Relaxed structures from a DFT study of these cases:
- pentakis(dimethylamido)tantalum adsorbed on a full inhibitor layer of bis(dimethylamino)dimethylsilane (bound by SiMe2(NMe2)2 → SiC6H17N2* + ½ H2; 1.9 per nm²) on bare Ru(0001)
- the reaction Ta(NMe2)5 → C10H29N5Ta* + H* (by C-H scission; Ta(NMe2)5 = pentakis(dimethylamido)tantalum) at a full inhibitor layer of bis(dimethylamino)dimethylsilane (bound by SiMe2(NMe2)2 → SiC6H17N2* + ½ H2; 1.9 per nm²) on bare Ru(0001)
- the reaction Ta(NMe2)5 → Ta(NMe2)4* + NMe2* (Ta(NMe2)5 = pentakis(dimethylamido)tantalum) at a full inhibitor layer of bis(dimethylamino)dimethylsilane (bound by SiMe2(NMe2)2 → SiC6H17N2* + ½ H2; 1.9 per nm²) on bare Ru(0001)
- the reaction [C6H17N2Si]* + Ta(NMe2)5 → NMe2* + [C6H17N2Si]Ta(NMe2)4* (Ta(NMe2)5 = pentakis(dimethylamido)tantalum) at a full inhibitor layer of bis(dimethylamino)dimethylsilane (bound by SiMe2(NMe2)2 → SiC6H17N2* + ½ H2; 1.9 per nm²) on bare Ru(0001)
- pentakis(dimethylamido)tantalum adsorbed on a full inhibitor layer of bis(dimethylamino)dimethylsilane (bound by SiMe2(NMe2)2 → SiC6H17N2* + ½ H2; 1.9 per nm²), less one molecule per cell, on bare Ru(0001)
- the reaction Ta(NMe2)5 → C10H29N5Ta* + H* (by C-H scission; Ta(NMe2)5 = pentakis(dimethylamido)tantalum) at a full inhibitor layer of bis(dimethylamino)dimethylsilane (bound by SiMe2(NMe2)2 → SiC6H17N2* + ½ H2; 1.9 per nm²), less one molecule per cell, on bare Ru(0001)
- the reaction Ta(NMe2)5 → Ta(NMe2)4* + NMe2* (Ta(NMe2)5 = pentakis(dimethylamido)tantalum) at a full inhibitor layer of bis(dimethylamino)dimethylsilane (bound by SiMe2(NMe2)2 → SiC6H17N2* + ½ H2; 1.9 per nm²), less one molecule per cell, on bare Ru(0001)
- the reaction [C6H17N2Si]* + Ta(NMe2)5 → NMe2* + [C6H17N2Si]Ta(NMe2)4* (Ta(NMe2)5 = pentakis(dimethylamido)tantalum) at a full inhibitor layer of bis(dimethylamino)dimethylsilane (bound by SiMe2(NMe2)2 → SiC6H17N2* + ½ H2; 1.9 per nm²), less one molecule per cell, on bare Ru(0001)

They can include metastable forms and reference structures, such as a clean host or a free molecule. Learned potentials proposed many of the starting structures, and made any amorphous part.

A slab (C12H34N4Ru100Si2), relaxed in r2SCAN+rVV10 with the first 50 atoms held:
152
Lattice="13.485 0 0 -6.7425 11.6784 0 0 0 25" pbc="T T F"
Ru 0 1.557 6
Ru 2.697 1.557 6
Ru 5.394 1.557 6
Ru 8.091 1.557 6
Ru 10.788 1.557 6
Ru -1.349 3.893 6
Ru 1.348 3.893 6
Ru 4.045 3.893 6
Ru 6.742 3.893 6
Ru 9.439 3.893 6
Ru -2.697 6.229 6
Ru 0 6.229 6
Ru 2.697 6.229 6
Ru 5.394 6.229 6
Ru 8.091 6.229 6
Ru -4.046 8.564 6
Ru -1.349 8.564 6
Ru 1.348 8.564 6
Ru 4.045 8.564 6
Ru 6.742 8.564 6
Ru -5.394 10.9 6
Ru -2.697 10.9 6
Ru 0 10.9 6
Ru 2.697 10.9 6
Ru 5.394 10.9 6
Ru 1.348 0.779 8.126
Ru 4.045 0.779 8.126
Ru 6.742 0.779 8.126
Ru 9.439 0.779 8.126
Ru 12.136 0.779 8.126
Ru 0 3.114 8.126
Ru 2.697 3.114 8.126
Ru 5.394 3.114 8.126
Ru 8.091 3.114 8.126
Ru 10.788 3.114 8.126
Ru -1.349 5.45 8.126
Ru 1.348 5.45 8.126
Ru 4.045 5.45 8.126
Ru 6.742 5.45 8.126
Ru 9.439 5.45 8.126
Ru -2.697 7.786 8.126
Ru 0 7.786 8.126
Ru 2.697 7.786 8.126
Ru 5.394 7.786 8.126
Ru 8.091 7.786 8.126
Ru -4.046 10.121 8.126
Ru -1.349 10.121 8.126
Ru 1.348 10.121 8.126
Ru 4.045 10.121 8.126
Ru 6.742 10.121 8.126
Ru 5.395 1.545 10.202
Ru 0.005 1.569 10.247
Ru 10.783 1.551 10.238
Ru -1.338 3.896 10.248
Ru 1.352 3.901 10.231
Ru 4.057 3.88 10.24
Ru 6.739 3.889 10.243
Ru 5.402 6.237 10.246
Ru 8.088 6.234 10.246
Ru -4.051 8.57 10.249
Ru -5.398 10.902 10.245
Ru 2.702 1.556 10.254
Ru 8.089 1.556 10.256
Ru 9.424 3.908 10.253
Ru -2.701 6.223 10.258
Ru 0 6.225 10.262
Ru 2.687 6.24 10.251
Ru 6.747 8.55 10.267
Ru -1.345 8.564 10.261
Ru 1.351 8.569 10.255
Ru 4.04 8.568 10.266
Ru -2.698 10.896 10.255
Ru 0.001 10.894 10.252
Ru 2.699 10.907 10.253
Ru 5.394 10.897 10.254
Ru 1.384 0.754 12.289
Ru 4.06 0.778 12.293
Ru 6.734 0.79 12.295
Ru 9.397 0.772 12.302
Ru 12.152 0.78 12.32
Ru 2.671 3.079 12.3
Ru 5.393 3.146 12.343
Ru 8.116 3.09 12.306
Ru 10.787 3.117 12.314
Ru 4.045 5.444 12.302
Ru 9.446 5.421 12.295
Ru -1.352 5.484 12.302
Ru 1.329 5.469 12.31
Ru -2.662 7.795 12.302
Ru 0.007 7.788 12.304
Ru 2.682 7.81 12.303
Ru 5.37 7.835 12.321
Ru -1.334 10.137 12.301
Ru 1.353 10.129 12.309
Ru 4.038 10.12 12.305
Ru 6.729 10.138 12.287
Ru -4.036 10.174 12.289
Ru -0.045 3.109 12.363
Ru 8.143 7.808 12.385
Ru 6.714 5.458 12.513
C 5.366 4.541 13.826
C -1.26 2.417 13.992
H 4.405 5.204 14.078
H 12.187 1.29 14.21
H 11.137 2.769 14.179
H 2.625 2.848 14.389
H 1.788 5.199 14.401
H -3.023 8.157 14.531
Si 7.123 6.452 14.63
N 8.362 7.833 14.588
H 7.785 3.595 14.706
H -3.537 6.443 14.744
H 5.552 4.171 14.839
H 5.117 8.042 14.79
H 7.048 9.48 14.836
H -4.712 9.885 14.864
C -3.765 7.477 15.004
H -1.497 5.379 15.227
C 8.03 9.138 15.174
C 2.219 2.742 15.438
C 5.64 7.32 15.437
H 1.918 1.699 15.539
C 1.51 5.009 15.476
Si -0.52 3.114 15.602
N 1.134 3.641 15.682
C 7.905 3.933 15.741
H 0.72 5.706 15.739
H 4.901 6.569 15.722
N 7.772 5.366 15.831
H 11.079 1.016 15.931
C -1.548 4.619 16.015
H 2.418 5.256 16.041
H 3.077 2.949 16.09
H 8.895 3.599 16.082
H 10.887 4.335 16.121
H -3.639 7.593 16.089
H 5.926 7.866 16.341
H 8.032 9.087 16.273
H 7.157 3.406 16.354
H 5.434 11.489 16.613
C 11.798 0.836 16.732
N -0.609 1.808 16.72
H -1.225 5.075 16.954
C 7.976 5.837 17.186
H 7.863 6.921 17.249
H 8.983 5.585 17.546
H 11.246 0.878 17.681
H 0.721 0.715 17.938
C 0.227 1.696 17.9
H 0.997 2.466 17.899
H 7.254 5.389 17.886
H -0.364 1.801 18.82

A slab (C22H64N9Ru100Si2Ta), relaxed in r2SCAN+rVV10 with the first 50 atoms held:
198
Lattice="13.485 0 0 -6.7425 11.6784 0 0 0 30" pbc="T T F"
Ru 0 1.557 6
Ru 2.697 1.557 6
Ru 5.394 1.557 6
Ru 8.091 1.557 6
Ru 10.788 1.557 6
Ru -1.349 3.893 6
Ru 1.348 3.893 6
Ru 4.045 3.893 6
Ru 6.742 3.893 6
Ru 9.439 3.893 6
Ru -2.697 6.229 6
Ru 0 6.229 6
Ru 2.697 6.229 6
Ru 5.394 6.229 6
Ru 8.091 6.229 6
Ru -4.046 8.564 6
Ru -1.349 8.564 6
Ru 1.348 8.564 6
Ru 4.045 8.564 6
Ru 6.742 8.564 6
Ru -5.394 10.9 6
Ru -2.697 10.9 6
Ru 0 10.9 6
Ru 2.697 10.9 6
Ru 5.394 10.9 6
Ru 1.348 0.779 8.126
Ru 4.045 0.779 8.126
Ru 6.742 0.779 8.126
Ru 9.439 0.779 8.126
Ru 12.136 0.779 8.126
Ru 0 3.114 8.126
Ru 2.697 3.114 8.126
Ru 5.394 3.114 8.126
Ru 8.091 3.114 8.126
Ru 10.788 3.114 8.126
Ru -1.349 5.45 8.126
Ru 1.348 5.45 8.126
Ru 4.045 5.45 8.126
Ru 6.742 5.45 8.126
Ru 9.439 5.45 8.126
Ru -2.697 7.786 8.126
Ru 0 7.786 8.126
Ru 2.697 7.786 8.126
Ru 5.394 7.786 8.126
Ru 8.091 7.786 8.126
Ru -4.046 10.121 8.126
Ru -1.349 10.121 8.126
Ru 1.348 10.121 8.126
Ru 4.045 10.121 8.126
Ru 6.742 10.121 8.126
Ru 8.092 1.552 10.245
Ru 4.05 3.912 10.238
Ru 6.749 3.888 10.25
Ru -2.689 6.239 10.242
Ru 0.003 6.239 10.245
Ru 2.712 6.233 10.233
Ru 5.387 6.222 10.243
Ru 8.082 6.228 10.239
Ru -4.042 8.556 10.232
Ru 6.731 8.56 10.238
Ru -5.411 10.899 10.232
Ru -2.7 10.896 10.225
Ru 5.403 1.548 10.262
Ru 10.802 1.549 10.285
Ru -0.008 1.558 10.253
Ru 2.699 1.568 10.256
Ru -1.356 3.882 10.262
Ru 1.358 3.892 10.261
Ru 9.452 3.871 10.258
Ru -1.35 8.566 10.268
Ru 1.337 8.572 10.275
Ru 4.038 8.565 10.261
Ru -0.001 10.887 10.254
Ru 2.693 10.888 10.264
Ru 5.392 10.908 10.263
Ru 1.362 0.789 12.277
Ru 4.047 0.756 12.303
Ru 6.745 0.793 12.286
Ru 9.44 0.771 12.288
Ru 0.026 3.122 12.283
Ru 2.692 3.111 12.293
Ru 5.412 3.12 12.315
Ru 8.082 3.11 12.284
Ru -1.315 5.439 12.286
Ru 1.378 5.426 12.259
Ru 9.423 5.409 12.26
Ru 6.765 5.458 12.272
Ru 2.746 7.777 12.286
Ru 5.406 7.782 12.297
Ru 8.118 7.768 12.32
Ru -4.067 10.139 12.263
Ru 4.062 10.102 12.288
Ru 6.743 10.089 12.268
Ru 12.189 0.755 12.411
Ru 10.81 3.101 12.378
Ru 4.098 5.403 12.403
Ru -2.793 7.79 12.373
Ru -0.003 7.764 12.382
Ru -1.394 10.116 12.354
Ru 1.374 10.126 12.445
N -4.188 7.7 14.053
H 3.718 0.026 14.17
H 5.306 3.426 14.195
C 4.51 4.267 14.253
H -0.798 5.53 14.291
H 9.423 5.573 14.347
H 1.512 5.848 14.303
H 2.229 7.504 14.392
H -4.168 9.805 14.403
H 9.146 0.583 14.473
H 7.365 0.755 14.499
C 10.81 3.171 14.54
H 3.583 3.706 14.513
N 0.107 7.448 14.509
H 1.071 1.192 14.631
H 0.468 3.646 14.576
H 4.577 7.258 14.619
H 5.374 10.267 14.624
Ta -0.591 9.594 14.732
N 1.307 10.439 14.724
H -6.005 11.127 14.706
N 12.501 0.651 14.776
H 4.603 1.497 14.809
H 9.769 2.939 14.803
H -1.892 6.87 14.82
C 1.408 6.868 14.755
C 8.205 0.194 14.924
H 10.968 4.205 14.869
C -0.892 6.462 14.914
C 9.139 6.504 14.877
C -4.331 8.85 14.932
C 4.249 0.482 15.036
H 7.505 3.831 14.973
C 0.437 0.426 15.097
H 3.117 9.372 15.082
H 3.985 11.258 15.054
H 8.098 6.384 15.195
H 5.897 8.293 15.183
C 5.045 11.127 15.222
H 8.148 8.892 15.374
C 5.173 7.531 15.501
N -1.432 11.295 15.483
C 0.741 3.544 15.637
C 2.227 9.706 15.618
Si 11.842 2.129 15.654
H 1.667 2.946 15.67
H -3.589 8.797 15.73
H 3.463 0.588 15.808
H -3.694 6.544 15.766
H 1.601 6.691 15.826
H -0.739 6.098 15.937
H 8.247 0.433 15.992
C 7.544 3.603 16.047
H 0.988 4.54 16.017
Si 5.077 4.817 15.977
N 5.853 6.374 16.029
H 1.744 8.83 16.044
H 0.621 0.44 16.182
H 7.945 2.589 16.16
H 4.497 7.998 16.241
H 5.221 10.903 16.285
N -0.323 2.958 16.403
H 8.278 4.287 16.506
H 2.525 10.341 16.459
H 6.18 1.18 16.566
N 6.229 3.697 16.647
N -1.153 8.898 16.641
C 5.78 0.177 16.746
H 9.92 1.019 16.791
H 2.836 5.47 16.791
H 0.484 7.584 16.964
H -2.854 10.106 17.001
C 10.818 1.538 17.116
H 7.233 7.572 17.059
C 3.627 4.818 17.164
C 6.574 6.716 17.244
H -0.194 11.23 17.204
H 3.192 3.827 17.31
H 4.961 0.299 17.469
C -0.377 7.999 17.476
C -2.242 9.353 17.49
H 7.195 5.886 17.578
H 10.493 2.421 17.675
H 11.35 0.878 17.805
C 0.06 2.84 17.795
H -2.895 8.511 17.774
H 0.915 2.156 17.931
H -0.978 7.157 17.857
C 6.26 3.346 18.054
H 3.931 5.205 18.14
H 5.901 6.999 18.072
H 6.733 2.366 18.188
H 0.374 3.82 18.177
H -0.761 2.487 18.414
H -0.002 8.535 18.364
H -1.862 9.778 18.431
H 5.254 3.286 18.467
H 6.837 4.061 18.662

A slab (C22H64N9Ru100Si2Ta), relaxed in r2SCAN+rVV10 with the first 50 atoms held:
198
Lattice="13.485 0 0 -6.7425 11.6784 0 0 0 30" pbc="T T F"
Ru 0 1.557 6
Ru 2.697 1.557 6
Ru 5.394 1.557 6
Ru 8.091 1.557 6
Ru 10.788 1.557 6
Ru -1.349 3.893 6
Ru 1.348 3.893 6
Ru 4.045 3.893 6
Ru 6.742 3.893 6
Ru 9.439 3.893 6
Ru -2.697 6.229 6
Ru 0 6.229 6
Ru 2.697 6.229 6
Ru 5.394 6.229 6
Ru 8.091 6.229 6
Ru -4.046 8.564 6
Ru -1.349 8.564 6
Ru 1.348 8.564 6
Ru 4.045 8.564 6
Ru 6.742 8.564 6
Ru -5.394 10.9 6
Ru -2.697 10.9 6
Ru 0 10.9 6
Ru 2.697 10.9 6
Ru 5.394 10.9 6
Ru 1.348 0.779 8.126
Ru 4.045 0.779 8.126
Ru 6.742 0.779 8.126
Ru 9.439 0.779 8.126
Ru 12.136 0.779 8.126
Ru 0 3.114 8.126
Ru 2.697 3.114 8.126
Ru 5.394 3.114 8.126
Ru 8.091 3.114 8.126
Ru 10.788 3.114 8.126
Ru -1.349 5.45 8.126
Ru 1.348 5.45 8.126
Ru 4.045 5.45 8.126
Ru 6.742 5.45 8.126
Ru 9.439 5.45 8.126
Ru -2.697 7.786 8.126
Ru 0 7.786 8.126
Ru 2.697 7.786 8.126
Ru 5.394 7.786 8.126
Ru 8.091 7.786 8.126
Ru -4.046 10.121 8.126
Ru -1.349 10.121 8.126
Ru 1.348 10.121 8.126
Ru 4.045 10.121 8.126
Ru 6.742 10.121 8.126
Ru -0.002 1.547 10.246
Ru 5.393 1.55 10.243
Ru 8.088 1.558 10.247
Ru -1.353 3.909 10.241
Ru 1.366 3.892 10.249
Ru 4.039 3.882 10.235
Ru -2.676 6.23 10.237
Ru -0.012 6.237 10.238
Ru 8.075 6.237 10.231
Ru -4.05 8.56 10.236
Ru 4.031 8.559 10.25
Ru 6.745 8.56 10.24
Ru 2.694 10.899 10.228
Ru 5.406 10.9 10.239
Ru 10.8 1.542 10.263
Ru 2.698 1.563 10.259
Ru 6.749 3.9 10.256
Ru 9.43 3.882 10.251
Ru 2.69 6.247 10.25
Ru 5.411 6.228 10.252
Ru -1.33 8.57 10.273
Ru 1.337 8.572 10.277
Ru -5.401 10.901 10.258
Ru -2.687 10.893 10.253
Ru 0.004 10.878 10.255
Ru 1.379 0.763 12.319
Ru 4.035 0.763 12.291
Ru 6.733 0.781 12.277
Ru 9.42 0.794 12.283
Ru -0.008 3.117 12.286
Ru 2.69 3.083 12.295
Ru 5.405 3.1 12.312
Ru 8.104 3.082 12.293
Ru 10.78 3.101 12.311
Ru 1.354 5.442 12.283
Ru 9.427 5.415 12.258
Ru -1.366 5.461 12.276
Ru 4.054 5.46 12.299
Ru -2.769 7.774 12.337
Ru 2.747 7.786 12.281
Ru 5.406 7.82 12.289
Ru 8.137 7.775 12.342
Ru -1.321 10.111 12.331
Ru 4.101 10.117 12.272
Ru 6.741 10.13 12.296
Ru -4.044 10.158 12.284
Ru 12.182 0.822 12.378
Ru 6.673 5.416 12.386
Ru -0.022 7.783 12.539
Ru 1.39 10.154 12.541
C -1.269 2.236 14.023
C 5.43 4.721 14.043
N -4.083 7.607 14.047
H -0.522 3.146 14.085
H 4.327 5.114 14.121
H 5.272 3.577 14.184
H 0.937 5.309 14.198
H 9.602 5.452 14.242
H 11.222 2.747 14.256
H 9.764 0.569 14.494
H -3.905 9.654 14.524
H 4.04 9.966 14.496
H 6.106 0.68 14.584
H 2.163 6.599 14.639
N 0.134 7.235 14.643
N 1.963 10.419 14.602
H -1.448 5.83 14.723
H 8.009 0.726 14.794
H 2.819 2.359 14.802
C 1.159 6.223 14.836
C 9.275 6.366 14.8
H 5.057 7.499 14.838
H 2.986 8.582 14.825
Ta 0.227 9.333 14.844
H 4.401 0.47 14.9
H 8.096 3.764 14.852
C 8.885 0.127 15.02
C -4.204 8.706 14.991
C 3.121 9.645 15.037
H 8.248 6.227 15.136
H -1.894 7.496 15.086
C -1.111 6.753 15.231
H -4.204 11.54 15.197
C 5.402 0.302 15.33
H 8.254 8.803 15.358
N 1.104 1.336 15.501
C 2.083 2.388 15.628
H 1.607 3.369 15.627
H 6.154 8.625 15.633
H -5.797 10.927 15.584
Si -0.589 1.625 15.659
H -3.547 6.368 15.68
N -1.102 10.59 15.655
H 5.422 10.922 15.74
C 1.656 0.039 15.814
H 1.127 5.774 15.835
C 5.558 7.717 15.792
C 8.102 3.56 15.93
H 11.056 3.883 15.946
Si 5.755 5.01 15.887
H -3.546 8.541 15.855
H 9.107 0.193 16.091
H 8.403 2.516 16.071
H 3.304 9.783 16.108
H 5.496 0.929 16.231
N 6.389 6.601 16.187
H -0.986 6.528 16.299
C 12.138 0.1 16.411
H 8.878 4.188 16.393
H 3.386 5.525 16.351
N 6.796 3.788 16.507
H 4.784 7.95 16.545
H 2.643 2.277 16.57
H 11.1 0.286 16.693
H -2.93 10.438 16.7
N -0.74 2.956 16.785
C 4.143 4.902 16.834
N 0.821 8.961 16.819
C -1.865 10.244 16.848
C -1.993 3.668 16.923
H 3.744 3.892 16.903
H -4.791 11.641 16.877
H -1.728 9.198 17.115
H 0.763 6.884 17.216
H 0.747 11.035 17.23
H 5.941 11.519 17.323
H -1.835 4.628 17.432
H 2.37 7.604 17.392
H 7.665 7.752 17.391
H 10.744 3.112 17.515
C 7.059 6.84 17.451
C 1.288 7.784 17.521
H 7.728 6.01 17.689
C 1.112 10.107 17.669
H -1.538 10.859 17.697
H 6.919 2.209 17.882
C 6.71 3.288 17.864
H 4.269 5.289 17.851
H 2.192 10.222 17.861
H 0.814 2.198 17.98
C -0.098 2.788 18.078
H 5.715 3.444 18.279
H 6.358 6.968 18.293
H 0.174 3.763 18.502
H 7.439 3.769 18.536
H 1.118 7.893 18.601
H 0.639 9.989 18.654
H -0.751 2.283 18.81

A slab (C12H34N4Ru100Si2), relaxed in r2SCAN+rVV10 with the first 50 atoms held:
152
Lattice="13.485 0 0 -6.7425 11.6784 0 0 0 25" pbc="T T F"
Ru 0 1.557 6
Ru 2.697 1.557 6
Ru 5.394 1.557 6
Ru 8.091 1.557 6
Ru 10.788 1.557 6
Ru -1.349 3.893 6
Ru 1.348 3.893 6
Ru 4.045 3.893 6
Ru 6.742 3.893 6
Ru 9.439 3.893 6
Ru -2.697 6.229 6
Ru 0 6.229 6
Ru 2.697 6.229 6
Ru 5.394 6.229 6
Ru 8.091 6.229 6
Ru -4.046 8.564 6
Ru -1.349 8.564 6
Ru 1.348 8.564 6
Ru 4.045 8.564 6
Ru 6.742 8.564 6
Ru -5.394 10.9 6
Ru -2.697 10.9 6
Ru 0 10.9 6
Ru 2.697 10.9 6
Ru 5.394 10.9 6
Ru 1.348 0.779 8.126
Ru 4.045 0.779 8.126
Ru 6.742 0.779 8.126
Ru 9.439 0.779 8.126
Ru 12.136 0.779 8.126
Ru 0 3.114 8.126
Ru 2.697 3.114 8.126
Ru 5.394 3.114 8.126
Ru 8.091 3.114 8.126
Ru 10.788 3.114 8.126
Ru -1.349 5.45 8.126
Ru 1.348 5.45 8.126
Ru 4.045 5.45 8.126
Ru 6.742 5.45 8.126
Ru 9.439 5.45 8.126
Ru -2.697 7.786 8.126
Ru 0 7.786 8.126
Ru 2.697 7.786 8.126
Ru 5.394 7.786 8.126
Ru 8.091 7.786 8.126
Ru -4.046 10.121 8.126
Ru -1.349 10.121 8.126
Ru 1.348 10.121 8.126
Ru 4.045 10.121 8.126
Ru 6.742 10.121 8.126
Ru 0.006 1.544 10.245
Ru 5.393 1.544 10.246
Ru 10.787 1.546 10.247
Ru -1.352 3.905 10.24
Ru 1.36 3.901 10.236
Ru 4.037 3.885 10.249
Ru 8.091 6.231 10.232
Ru -1.347 8.566 10.25
Ru 5.394 10.895 10.225
Ru 2.688 1.551 10.26
Ru 8.087 1.558 10.262
Ru 6.75 3.898 10.259
Ru 9.434 3.901 10.26
Ru -2.699 6.228 10.257
Ru -0.005 6.227 10.253
Ru 2.686 6.239 10.252
Ru 5.405 6.231 10.257
Ru -4.045 8.567 10.26
Ru 1.35 8.566 10.255
Ru 4.039 8.562 10.262
Ru 6.746 8.562 10.263
Ru -5.4 10.905 10.259
Ru -2.702 10.899 10.253
Ru 0.001 10.899 10.255
Ru 2.699 10.901 10.253
Ru 9.41 0.75 12.302
Ru 4.067 0.758 12.293
Ru 6.741 0.755 12.306
Ru 12.135 0.827 12.333
Ru -0.009 3.14 12.284
Ru 2.673 3.118 12.287
Ru 5.388 3.105 12.311
Ru 8.124 3.09 12.323
Ru 10.793 3.105 12.307
Ru 4.037 5.442 12.311
Ru -1.36 5.492 12.302
Ru 1.339 5.467 12.3
Ru 9.443 5.477 12.296
Ru -2.696 7.784 12.306
Ru -0.001 7.782 12.306
Ru 2.679 7.8 12.305
Ru 5.395 7.832 12.329
Ru 8.104 7.779 12.307
Ru -4.04 10.103 12.3
Ru -1.346 10.121 12.306
Ru 1.354 10.124 12.308
Ru 4.039 10.13 12.298
Ru 6.729 10.11 12.283
Ru 1.363 0.752 12.414
Ru 6.69 5.422 12.368
C -1.187 2.223 14.001
C 5.454 4.683 13.984
H -0.404 3.083 14.112
H 5.271 3.54 14.158
H 4.387 5.122 14.162
H 11.372 2.703 14.412
H 8.393 3.096 14.451
H 5.823 7.918 14.461
N 1.279 0.781 14.714
H 1.894 2.819 14.832
H 8.767 4.808 14.843
H 3.211 1.626 14.853
H -5.598 10.347 14.942
H 5.562 10.459 14.872
H -3.95 10.992 14.909
H 8.284 7.352 15.048
C 2.196 1.835 15.21
Si -0.439 1.115 15.291
C 8.531 3.841 15.291
C -4.97 11.176 15.27
H 4.561 7.219 15.52
C 5.587 7.591 15.518
C 5.418 11.204 15.658
H 4.346 11.424 15.684
H 9.414 3.479 15.836
Si 6.076 4.967 15.757
H -0.696 3.933 15.946
H 6.893 1.829 15.994
N 6.525 6.615 15.993
N 7.377 3.897 16.139
C 7.88 7.117 16.053
H 5.629 8.504 16.118
H 2.203 1.866 16.308
H -4.946 11.207 16.369
H 8.537 6.389 16.526
H 4.196 3.599 16.646
H 7.907 8.041 16.642
H 5.699 10.768 16.619
C 7.113 2.599 16.75
H 3.837 5.319 16.726
N -0.379 2.011 16.771
C -0.324 3.46 16.854
C 4.628 4.578 16.87
H 0.698 3.827 17.031
H 7.996 2.272 17.309
H 6.277 2.658 17.443
H -0.946 3.81 17.688
H 4.912 4.6 17.924
H -0.009 0.32 17.975
C 0.025 1.407 18.027
H 1.048 1.698 18.31
H -0.64 1.725 18.84
